Relaxed structures from a DFT study of the gas-phase ligand exchange Ir(acac)(CO)2 + AlI3 → IrI(CO)2 + Al(acac)I2; acac: acetylacetonate

They can include metastable forms and fragments. Learned potentials proposed many of the starting structures.

A free molecule (1 Al, 5 C, 7 H, 2 I and 2 O atoms, singlet), relaxed in ωB97X-D3(BJ):
17
pbc="F F F"
Al 1.259 -1.819 0.62
C 1.132 2.275 0.899
H 0.437 3.043 0.538
H 1.209 2.327 1.996
H 2.138 2.461 0.492
C 0.705 0.891 0.512
O 1.484 -0.052 0.908
C -0.466 0.672 -0.229
H -1.064 1.534 -0.52
C -0.901 -0.605 -0.613
C -2.159 -0.789 -1.407
H -2.84 -1.444 -0.842
H -1.912 -1.31 -2.345
H -2.657 0.163 -1.63
O -0.272 -1.688 -0.324
I 0.841 -2.976 2.752
I 3.067 -2.683 -0.808

The products' complex (1 Al, 7 C, 7 H, 3 I, 1 Ir and 4 O atoms, singlet), relaxed in ωB97X-D3(BJ):
23
pbc="F F F"
Ir -0.21 -0.75 2.362
C 1.552 2.214 -0.409
H 1.936 2.253 0.622
H 2.411 2.377 -1.079
H 0.807 3.005 -0.559
C 0.993 0.85 -0.665
O 1.832 -0.124 -0.503
C -0.335 0.67 -1.06
H -0.965 1.551 -1.169
C -0.901 -0.587 -1.335
C -2.327 -0.723 -1.749
H -2.405 -1.443 -2.576
H -2.87 -1.147 -0.886
H -2.775 0.239 -2.027
O -0.243 -1.692 -1.234
C 1.316 0.246 2.735
O 2.254 0.863 2.964
C -1.338 0.688 2.668
O -2.031 1.581 2.832
Al 1.407 -1.853 -0.586
I -2.348 -2.202 1.917
I 2.897 -3.173 -2.008
I 1.342 -2.841 1.746

The products' complex (1 Al, 7 C, 7 H, 3 I, 1 Ir and 4 O atoms, singlet), relaxed in ωB97X-D3(BJ):
23
pbc="F F F"
Ir 1.272 0.384 2.351
C -0.449 2.276 0.123
H 0.584 2.643 0.229
H -0.935 2.383 1.104
H -0.969 2.884 -0.627
C -0.438 0.833 -0.263
O 0.02 -0.01 0.655
C -0.856 0.384 -1.49
H -1.224 1.111 -2.213
C -0.724 -0.982 -1.894
C -1.007 -1.386 -3.308
H -2.015 -1.836 -3.321
H -0.295 -2.164 -3.618
H -0.985 -0.537 -4.002
O -0.387 -1.895 -1.093
C 2.225 0.602 3.904
O 2.801 0.734 4.881
C 2.629 1.18 1.351
O 3.459 1.659 0.725
Al -0.497 -1.802 0.785
I 1.414 -3.264 1.339
I -0.696 -0.839 3.559
I -2.927 -2.357 0.821

The reactants' complex (1 Al, 7 C, 7 H, 3 I, 1 Ir and 4 O atoms, singlet), relaxed in ωB97X-D3(BJ):
23
pbc="F F F"
Ir 0.117 1.048 -1.677
C 1.332 -2.971 -0.417
H 0.627 -3.806 -0.293
H 1.949 -3.114 -1.313
H 1.983 -2.953 0.473
C 0.601 -1.663 -0.485
O 0.975 -0.836 -1.344
C -0.478 -1.433 0.455
H -0.926 -2.304 0.934
C -0.864 -0.202 0.879
C -1.914 0.044 1.91
H -1.47 0.578 2.765
H -2.688 0.699 1.479
H -2.366 -0.892 2.261
O -0.276 0.919 0.409
C 0.33 0.924 -3.502
O 0.465 0.822 -4.633
C -0.845 2.609 -1.924
O -1.467 3.556 -2.067
Al 0.905 1.996 1.337
I 1.673 0.645 3.269
I -0.359 4.047 1.855
I 2.697 2.285 -0.372
